Relaxed structures: P3121 GeO2(10-10) on Pm-3m TlCl(110)

3 cells of GeO2(10-10) on 4 of TlCl(110), with [0001] along [1-10]; the film is strained by +2.7% and −5.0% in the plane and +1.8% along its normal. The learned potential PET-MAD placed the film on the substrate, for up to three pairs of terminations. DFT then relaxed up to 6 Å on each side of the interface, with the rest of the substrate held and the rest of the film rigid, and the same atoms of each slab alone.

The interface (28 Cl, 45 Ge, 90 O and 28 Tl atoms), relaxed in r2SCAN+rVV10:
191
Lattice="0 5.3686 0 -15.1848 0 0 0 0 53.76" pbc="T T F"
Tl -11.399 5.367 6.602
Tl -7.603 5.367 6.602
Tl -3.807 5.367 6.602
Tl -0.011 5.367 6.602
Cl -13.296 2.689 6.67
Cl -9.5 2.689 6.67
Cl -5.704 2.689 6.67
Cl -1.908 2.689 6.67
Cl -13.289 0 9.23
Cl -9.493 0 9.23
Cl -5.697 0 9.23
Cl -1.9 0 9.23
Tl -15.181 2.684 9.285
Tl -11.385 2.684 9.285
Tl -7.589 2.684 9.285
Tl -3.793 2.684 9.285
Tl -11.389 0 12.036
Tl -7.592 0 12.036
Tl -3.796 0 12.036
Tl 0 0 12.036
Cl -13.287 2.684 12.036
Cl -9.491 2.684 12.036
Cl -5.694 2.684 12.036
Cl -1.898 2.684 12.036
Cl -13.287 0 14.72
Cl -9.491 0 14.72
Cl -5.694 0 14.72
Cl -1.898 0 14.72
Tl -11.389 2.684 14.72
Tl -7.592 2.684 14.72
Tl -3.796 2.684 14.72
Tl 0 2.684 14.72
Tl -11.389 0 17.405
Tl -7.592 0 17.405
Tl -3.796 0 17.405
Tl 0 0 17.405
Cl -13.287 2.684 17.405
Cl -9.491 2.684 17.405
Cl -5.694 2.684 17.405
Cl -1.898 2.684 17.405
Cl -13.3 0.028 19.962
Tl -7.607 2.702 19.966
Tl -3.754 2.684 19.98
Tl -15.178 2.676 20.129
Tl -11.451 2.715 20.063
Cl -9.434 5.303 20.064
Cl -5.68 5.283 20.067
Cl -1.959 5.315 20.206
Cl -13.297 2.84 22.444
Tl -11.555 0.274 22.929
Tl -7.779 0.57 23.026
Tl -14.891 0.043 23.265
Tl -3.605 0.556 23.278
Cl -10.171 3.078 23.811
Cl -5.771 3.315 24.038
Cl -1.104 2.809 24.164
O -12.998 5.245 24.872
O -8.339 5.18 25.119
O -2.66 5.123 25.204
O -3.56 2.307 25.897
O -13.724 2.404 25.891
Ge -10.077 2.814 25.982
O -8.393 2.463 26.145
Ge -5.244 2.632 26.066
Ge -12.782 0.936 26.2
Ge -0.216 2.707 26.161
O -11.094 1.452 26.32
Ge -7.805 0.81 26.385
O -6.056 1.131 26.354
Ge -2.682 0.861 26.49
O -1.104 1.483 27.001
O -10.512 4.114 27.049
O -0.325 4.22 27
O -5.593 3.895 27.198
O -13.241 0.414 27.824
O -8.265 0.361 28.017
O -3.46 0.427 27.999
Ge -14.409 4.594 28.324
Ge -4.461 4.446 28.425
Ge -9.444 4.505 28.397
O -13.534 3.147 28.772
O -8.538 3.083 28.82
O -3.389 3.12 28.782
O -10.47 4.974 29.716
O -0.262 5.02 29.657
O -5.422 4.914 29.791
O -6.134 2.238 30.051
O -11.197 2.257 30.083
O -1.055 2.281 30.116
Ge -12.851 2.73 30.315
Ge -7.781 2.722 30.329
Ge -2.714 2.723 30.328
Ge -10.311 0.944 30.822
Ge -5.25 0.944 30.822
Ge -0.188 0.944 30.822
O -13.725 1.427 31.076
O -8.663 1.427 31.076
O -3.601 1.427 31.076
O -12.967 4.109 31.376
O -7.905 4.109 31.376
O -2.844 4.109 31.376
O -10.955 0.518 32.381
O -5.893 0.518 32.381
O -0.832 0.518 32.381
Ge -11.977 4.521 32.741
Ge -6.916 4.521 32.741
Ge -1.854 4.521 32.741
O -10.945 3.162 33.098
O -5.884 3.162 33.098
O -0.822 3.162 33.098
O -12.969 4.928 34.107
O -7.907 4.928 34.107
O -2.845 4.928 34.107
O -13.724 2.242 34.403
O -8.663 2.242 34.403
O -3.601 2.242 34.403
Ge -10.31 2.726 34.659
Ge -5.249 2.726 34.659
Ge -0.187 2.726 34.659
Ge -12.842 0.944 35.164
Ge -7.78 0.944 35.164
Ge -2.719 0.944 35.164
O -11.194 1.427 35.418
O -6.132 1.427 35.418
O -1.071 1.427 35.418
O -10.436 4.109 35.718
O -5.374 4.109 35.718
O -0.313 4.109 35.718
O -13.486 0.518 36.723
O -8.424 0.518 36.723
O -3.362 0.518 36.723
Ge -14.508 4.521 37.083
Ge -9.446 4.521 37.083
Ge -4.385 4.521 37.083
O -13.476 3.162 37.44
O -8.414 3.162 37.44
O -3.353 3.162 37.44
O -10.438 4.928 38.449
O -5.376 4.928 38.449
O -0.315 4.928 38.449
O -11.193 2.242 38.745
O -6.132 2.242 38.745
O -1.07 2.242 38.745
Ge -12.841 2.726 39.001
Ge -7.779 2.726 39.001
Ge -2.718 2.726 39.001
Ge -10.311 0.944 39.506
Ge -5.25 0.944 39.506
Ge -0.188 0.944 39.506
O -13.725 1.427 39.76
O -8.663 1.427 39.76
O -3.601 1.427 39.76
O -12.967 4.109 40.06
O -7.905 4.109 40.06
O -2.844 4.109 40.06
O -10.948 0.514 41.067
O -5.886 0.514 41.067
O -0.825 0.514 41.067
Ge -12.005 4.548 41.433
Ge -6.944 4.548 41.433
Ge -1.882 4.548 41.433
O -11.005 3.18 41.866
O -5.943 3.18 41.866
O -0.882 3.18 41.866
O -13.089 4.992 42.717
O -8.028 4.992 42.717
O -2.966 4.992 42.717
O -13.794 2.3 43.37
O -8.733 2.3 43.37
O -3.671 2.3 43.37
Ge -10.424 2.724 43.437
Ge -5.362 2.724 43.437
Ge -0.301 2.724 43.437
Ge -12.93 0.884 43.91
Ge -7.869 0.884 43.91
Ge -2.807 0.884 43.91
O -11.281 1.382 44.127
O -6.22 1.382 44.127
O -1.158 1.382 44.127
O -10.523 4.111 44.509
O -5.462 4.111 44.509
O -0.4 4.111 44.509
O -13.472 0.306 45.46
O -8.411 0.306 45.46
O -3.349 0.306 45.46
Ge -14.43 4.277 45.825
Ge -9.368 4.277 45.825
Ge -4.307 4.277 45.825
O -14.254 3.269 47.08
O -9.193 3.269 47.08
O -4.131 3.269 47.08

The strained slab of P3121 GeO2(10-10) alone (45 Ge and 90 O atoms), relaxed in r2SCAN+rVV10:
135
Lattice="0 5.3686 0 -15.1848 0 0 0 0 35.84" pbc="T T F"
O -4.371 1.052 7.155
O -9.914 4.467 7.185
O -9.406 1.886 7.283
O -14.981 2.293 7.483
O -2.476 4.021 7.487
O -12.214 2.128 7.557
Ge -10.692 2.963 7.834
O -7.124 0.392 7.857
Ge -8.94 0.364 7.955
Ge -3.085 0.179 8.064
Ge -1.205 2.94 8.295
O -13.808 5.035 8.291
Ge -5.651 1.149 8.38
Ge -13.668 1.42 8.36
O -2.079 1.423 8.718
O -5.781 2.705 9.209
O -4.557 5.239 9.283
O -10.783 3.245 9.534
O -0.823 3.993 9.577
O -9.204 0.325 9.678
O -14.048 1.275 10.115
Ge -14.474 4.825 10.119
Ge -5.009 3.816 10.403
Ge -9.732 4.222 10.474
O -3.47 3.11 10.72
O -8.289 3.237 10.69
O -13.241 3.656 10.654
O -5.627 4.902 11.651
O -0.226 4.947 11.696
O -11.262 2.158 11.938
O -10.426 4.755 11.943
O -1.086 2.248 11.978
O -6.107 2.272 11.961
Ge -12.934 2.773 12.139
Ge -7.798 2.727 12.264
Ge -2.693 2.732 12.252
Ge -10.322 0.938 12.736
Ge -5.261 0.938 12.736
Ge -0.199 0.938 12.736
O -13.736 1.421 12.991
O -8.674 1.421 12.991
O -3.612 1.421 12.991
O -12.978 4.103 13.291
O -7.916 4.103 13.291
O -2.854 4.103 13.291
O -10.966 0.512 14.296
O -5.904 0.512 14.296
O -0.843 0.512 14.296
Ge -11.988 4.515 14.656
Ge -6.926 4.515 14.656
Ge -1.865 4.515 14.656
O -10.956 3.155 15.013
O -5.894 3.155 15.013
O -0.833 3.155 15.013
O -12.979 4.922 16.022
O -7.918 4.922 16.022
O -2.856 4.922 16.022
O -13.735 2.236 16.318
O -8.674 2.236 16.318
O -3.612 2.236 16.318
Ge -10.321 2.72 16.574
Ge -5.259 2.72 16.574
Ge -0.198 2.72 16.574
Ge -12.853 0.938 17.078
Ge -7.791 0.938 17.078
Ge -2.73 0.938 17.078
O -11.205 1.421 17.333
O -6.143 1.421 17.333
O -1.082 1.421 17.333
O -10.447 4.103 17.633
O -5.385 4.103 17.633
O -0.324 4.103 17.633
O -13.496 0.512 18.637
O -8.435 0.512 18.637
O -3.373 0.512 18.637
Ge -14.519 4.515 18.998
Ge -9.457 4.515 18.998
Ge -4.396 4.515 18.998
O -13.487 3.155 19.355
O -8.425 3.155 19.355
O -3.364 3.155 19.355
O -10.449 4.922 20.364
O -5.387 4.922 20.364
O -0.325 4.922 20.364
O -11.204 2.236 20.66
O -6.143 2.236 20.66
O -1.081 2.236 20.66
Ge -12.852 2.72 20.916
Ge -7.79 2.72 20.916
Ge -2.729 2.72 20.916
Ge -10.322 0.938 21.42
Ge -5.261 0.938 21.42
Ge -0.199 0.938 21.42
O -13.736 1.421 21.675
O -8.674 1.421 21.675
O -3.612 1.421 21.675
O -12.978 4.103 21.975
O -7.916 4.103 21.975
O -2.854 4.103 21.975
O -10.959 0.508 22.982
O -5.897 0.508 22.982
O -0.836 0.508 22.982
Ge -12.016 4.542 23.347
Ge -6.955 4.542 23.347
Ge -1.893 4.542 23.347
O -11.016 3.174 23.781
O -5.954 3.174 23.781
O -0.893 3.174 23.781
O -13.1 4.986 24.632
O -8.039 4.986 24.632
O -2.977 4.986 24.632
O -13.805 2.294 25.284
O -8.744 2.294 25.284
O -3.682 2.294 25.284
Ge -10.435 2.718 25.352
Ge -5.373 2.718 25.352
Ge -0.311 2.718 25.352
Ge -12.941 0.878 25.824
Ge -7.879 0.878 25.824
Ge -2.818 0.878 25.824
O -11.292 1.376 26.041
O -6.231 1.376 26.041
O -1.169 1.376 26.041
O -10.534 4.105 26.423
O -5.473 4.105 26.423
O -0.411 4.105 26.423
O -13.483 0.3 27.375
O -8.422 0.3 27.375
O -3.36 0.3 27.375
Ge -14.441 4.271 27.74
Ge -9.379 4.271 27.74
Ge -4.318 4.271 27.74
O -14.265 3.263 28.995
O -9.204 3.263 28.995
O -4.142 3.263 28.995

The interface (28 Cl, 45 Ge, 90 O and 28 Tl atoms), relaxed in r2SCAN+rVV10:
191
Lattice="0 5.3686 0 -15.1848 0 0 0 0 51.84" pbc="T T F"
Tl -11.399 5.367 6.544
Tl -7.603 5.367 6.544
Tl -3.807 5.367 6.544
Tl -0.011 5.367 6.544
Cl -13.296 2.689 6.612
Cl -9.5 2.689 6.612
Cl -5.704 2.689 6.612
Cl -1.908 2.689 6.612
Cl -13.289 0 9.172
Cl -9.493 0 9.172
Cl -5.697 0 9.172
Cl -1.9 0 9.172
Tl -15.181 2.684 9.227
Tl -11.385 2.684 9.227
Tl -7.589 2.684 9.227
Tl -3.793 2.684 9.227
Tl -11.389 0 11.978
Tl -7.592 0 11.978
Tl -3.796 0 11.978
Tl 0 0 11.978
Cl -13.287 2.684 11.978
Cl -9.491 2.684 11.978
Cl -5.694 2.684 11.978
Cl -1.898 2.684 11.978
Cl -13.287 0 14.662
Cl -9.491 0 14.662
Cl -5.694 0 14.662
Cl -1.898 0 14.662
Tl -11.389 2.684 14.662
Tl -7.592 2.684 14.662
Tl -3.796 2.684 14.662
Tl 0 2.684 14.662
Tl -11.389 0 17.347
Tl -7.592 0 17.347
Tl -3.796 0 17.347
Tl 0 0 17.347
Cl -13.287 2.684 17.347
Cl -9.491 2.684 17.347
Cl -5.694 2.684 17.347
Cl -1.898 2.684 17.347
Tl -0.059 2.733 19.945
Cl -9.514 0.001 19.989
Cl -1.906 0.028 20.041
Tl -3.853 2.628 20.04
Tl -7.563 2.639 20.083
Tl -11.309 2.697 20.088
Cl -5.692 5.326 20.058
Cl -13.354 0.057 20.326
Cl -1.962 2.769 22.468
Cl -5.679 2.595 22.586
Tl -7.616 5.261 22.707
Tl -0.384 0.134 22.758
Cl -9.504 2.683 22.752
Tl -11.222 0.044 22.923
Tl -3.996 5.196 22.878
Cl -13.507 3.001 23.158
O -12.207 1.302 25.149
O -2.227 1.016 25.256
O -7.373 1.073 25.257
Ge -12.788 2.931 25.253
O -6.712 3.89 25.382
O -1.579 3.852 25.388
O -11.743 4.274 25.421
Ge -2.434 2.528 26.082
Ge -7.595 2.583 26.092
O -14.206 2.969 26.273
O -4.1 2.931 26.368
O -9.245 2.99 26.385
Ge -6.702 5.332 26.445
Ge -1.537 5.283 26.45
Ge -11.752 0.409 26.625
O -4.998 0.182 26.744
O -15.049 0.159 26.792
O -10.003 0.306 26.802
Ge -14.174 4.189 27.537
Ge -4.184 4.247 27.548
O -6.869 1.924 27.62
O -1.778 1.922 27.638
O -11.942 1.981 27.629
Ge -9.328 4.297 27.578
O -7.617 4.702 27.824
O -2.522 4.723 27.823
O -12.611 4.827 27.886
O -14.981 3.588 28.955
O -9.99 3.639 29.031
O -4.932 3.64 28.985
Ge -11.118 2.282 29.115
Ge -6.051 2.295 29.13
Ge -0.954 2.295 29.143
O -10.106 0.903 29.494
O -5.066 0.9 29.482
O -0.052 0.858 29.502
O -12.151 2.634 30.488
O -7.089 2.634 30.488
O -2.028 2.634 30.488
O -12.907 5.317 30.784
O -7.845 5.317 30.784
O -2.784 5.317 30.784
Ge -14.554 0.432 31.04
Ge -9.493 0.432 31.04
Ge -4.431 0.432 31.04
Ge -12.024 4.019 31.544
Ge -6.963 4.019 31.544
Ge -1.901 4.019 31.544
O -10.376 4.502 31.798
O -5.315 4.502 31.798
O -0.253 4.502 31.798
O -14.68 1.816 32.099
O -9.618 1.816 32.099
O -4.557 1.816 32.099
O -12.668 3.593 33.103
O -7.606 3.593 33.103
O -2.545 3.593 33.103
Ge -13.69 2.227 33.464
Ge -8.629 2.227 33.464
Ge -3.567 2.227 33.464
O -12.658 0.868 33.821
O -7.597 0.868 33.821
O -2.535 0.868 33.821
O -14.682 2.634 34.83
O -9.62 2.634 34.83
O -4.559 2.634 34.83
O -10.376 5.317 35.125
O -5.314 5.317 35.125
O -0.253 5.317 35.125
Ge -12.023 0.432 35.382
Ge -6.962 0.432 35.382
Ge -1.9 0.432 35.382
Ge -14.555 4.019 35.886
Ge -9.494 4.019 35.886
Ge -4.432 4.019 35.886
O -12.907 4.502 36.14
O -7.846 4.502 36.14
O -2.784 4.502 36.14
O -12.149 1.816 36.44
O -7.088 1.816 36.44
O -2.026 1.816 36.44
O -10.137 3.593 37.445
O -5.076 3.593 37.445
O -0.014 3.593 37.445
Ge -11.16 2.227 37.806
Ge -6.098 2.227 37.806
Ge -1.036 2.227 37.806
O -10.128 0.868 38.163
O -5.066 0.868 38.163
O -0.004 0.868 38.163
O -12.151 2.634 39.172
O -7.089 2.634 39.172
O -2.028 2.634 39.172
O -12.907 5.317 39.467
O -7.845 5.317 39.467
O -2.784 5.317 39.467
Ge -14.554 0.432 39.724
Ge -9.493 0.432 39.724
Ge -4.431 0.432 39.724
Ge -12.024 3.997 40.233
Ge -6.963 3.997 40.233
Ge -1.901 3.997 40.233
O -10.392 4.538 40.515
O -5.33 4.538 40.515
O -0.269 4.538 40.515
O -14.744 1.866 40.721
O -9.682 1.866 40.721
O -4.621 1.866 40.721
O -12.577 3.415 41.774
O -7.515 3.415 41.774
O -2.454 3.415 41.774
Ge -13.923 2.377 42.175
Ge -8.861 2.377 42.175
Ge -3.8 2.377 42.175
O -13.504 0.777 42.895
O -8.442 0.777 42.895
O -3.381 0.777 42.895
O -14.925 3.358 43.203
O -9.863 3.358 43.203
O -4.802 3.358 43.203
O -10.983 0.356 43.914
O -5.921 0.356 43.914
O -0.859 0.356 43.914
Ge -14.554 4.899 43.898
Ge -9.492 4.899 43.898
Ge -4.431 4.899 43.898
Ge -12.42 1.094 44.539
Ge -7.359 1.094 44.539
Ge -2.297 1.094 44.539
O -12.517 2.722 44.751
O -7.455 2.722 44.751
O -2.394 2.722 44.751
O -13.5 5.225 45.248
O -8.438 5.225 45.248
O -3.377 5.225 45.248

The strained slab of P3121 GeO2(10-10) alone (45 Ge and 90 O atoms), relaxed in r2SCAN+rVV10:
135
Lattice="0 5.3686 0 -15.1848 0 0 0 0 33.6" pbc="T T F"
O -12.538 0.872 6.782
O -7.476 0.872 6.782
O -2.414 0.872 6.782
O -11.869 3.569 6.826
O -6.807 3.569 6.826
O -1.745 3.57 6.826
Ge -12.699 2.323 7.705
Ge -7.637 2.323 7.705
Ge -2.576 2.323 7.705
Ge -11.797 5.03 7.774
Ge -6.735 5.03 7.774
Ge -1.674 5.03 7.774
O -14.343 2.766 8.047
O -9.281 2.766 8.046
O -4.219 2.766 8.046
O -10.168 0.026 8.232
O -5.106 0.026 8.232
O -0.045 0.026 8.232
Ge -14.37 4.172 9.121
Ge -9.308 4.172 9.121
Ge -4.247 4.172 9.121
O -11.967 1.933 9.259
O -6.905 1.933 9.26
O -1.844 1.934 9.26
O -12.713 4.695 9.269
O -7.652 4.695 9.269
O -2.59 4.694 9.268
O -15.079 3.647 10.61
O -10.017 3.647 10.61
O -4.955 3.647 10.61
Ge -11.119 2.28 10.72
Ge -6.057 2.28 10.72
Ge -0.995 2.28 10.72
O -10.13 0.887 11.057
O -5.069 0.887 11.057
O -0.007 0.888 11.057
O -12.178 2.616 12.065
O -7.116 2.616 12.065
O -2.055 2.616 12.065
O -12.934 5.299 12.361
O -7.872 5.299 12.361
O -2.811 5.299 12.361
Ge -14.581 0.415 12.617
Ge -9.52 0.415 12.617
Ge -4.458 0.415 12.617
Ge -12.052 4.001 13.122
Ge -6.99 4.001 13.122
Ge -1.928 4.001 13.122
O -10.403 4.484 13.376
O -5.342 4.484 13.376
O -0.28 4.484 13.376
O -14.707 1.798 13.676
O -9.646 1.798 13.676
O -4.584 1.798 13.676
O -12.695 3.576 14.681
O -7.633 3.576 14.681
O -2.572 3.576 14.681
Ge -13.717 2.21 15.041
Ge -8.656 2.21 15.041
Ge -3.594 2.21 15.041
O -12.685 0.85 15.398
O -7.624 0.85 15.398
O -2.562 0.85 15.398
O -14.709 2.616 16.407
O -9.647 2.616 16.407
O -4.586 2.616 16.407
O -10.403 5.299 16.703
O -5.341 5.299 16.703
O -0.28 5.299 16.703
Ge -12.05 0.415 16.959
Ge -6.989 0.415 16.959
Ge -1.927 0.415 16.959
Ge -14.582 4.001 17.464
Ge -9.521 4.001 17.464
Ge -4.459 4.001 17.464
O -12.934 4.484 17.718
O -7.873 4.484 17.718
O -2.811 4.484 17.718
O -12.176 1.798 18.018
O -7.115 1.798 18.018
O -2.053 1.798 18.018
O -10.164 3.576 19.023
O -5.103 3.576 19.023
O -0.041 3.576 19.023
Ge -11.187 2.21 19.383
Ge -6.125 2.21 19.383
Ge -1.063 2.21 19.383
O -10.155 0.85 19.74
O -5.093 0.85 19.74
O -0.032 0.85 19.74
O -12.178 2.616 20.749
O -7.116 2.616 20.749
O -2.055 2.616 20.749
O -12.934 5.299 21.045
O -7.872 5.299 21.045
O -2.811 5.299 21.045
Ge -14.581 0.415 21.301
Ge -9.52 0.415 21.301
Ge -4.458 0.415 21.301
Ge -12.052 3.979 21.81
Ge -6.99 3.979 21.81
Ge -1.928 3.979 21.81
O -10.419 4.52 22.092
O -5.357 4.52 22.092
O -0.296 4.52 22.092
O -14.771 1.849 22.299
O -9.709 1.849 22.299
O -4.648 1.849 22.299
O -12.604 3.397 23.352
O -7.542 3.397 23.352
O -2.481 3.397 23.352
Ge -13.95 2.36 23.753
Ge -8.888 2.36 23.753
Ge -3.827 2.36 23.753
O -13.531 0.759 24.473
O -8.469 0.759 24.473
O -3.408 0.759 24.473
O -14.952 3.34 24.78
O -9.89 3.34 24.78
O -4.829 3.34 24.78
O -11.01 0.339 25.492
O -5.948 0.339 25.492
O -0.886 0.339 25.492
Ge -14.581 4.881 25.475
Ge -9.519 4.881 25.475
Ge -4.458 4.881 25.475
Ge -12.447 1.076 26.116
Ge -7.386 1.076 26.116
Ge -2.324 1.076 26.116
O -12.544 2.705 26.328
O -7.482 2.705 26.328
O -2.421 2.705 26.328
O -13.527 5.208 26.826
O -8.465 5.208 26.826
O -3.404 5.208 26.826
